Relaxed crystal structures

Na2(O2)Br (C2/c), relaxed in r2SCAN+rVV10:
{"group": "C2/c", "cell": {"a": 12.392, "b": 4.21, "c": 6.979, "beta": 98.77}, "sites": [["Na", "8f", 0.1383, 0.2311, 0.1288], ["Br", "4e", 0, 0.7278, 0.25], ["O", "8f", 0.2326, 0.1231, 0.4468]]}
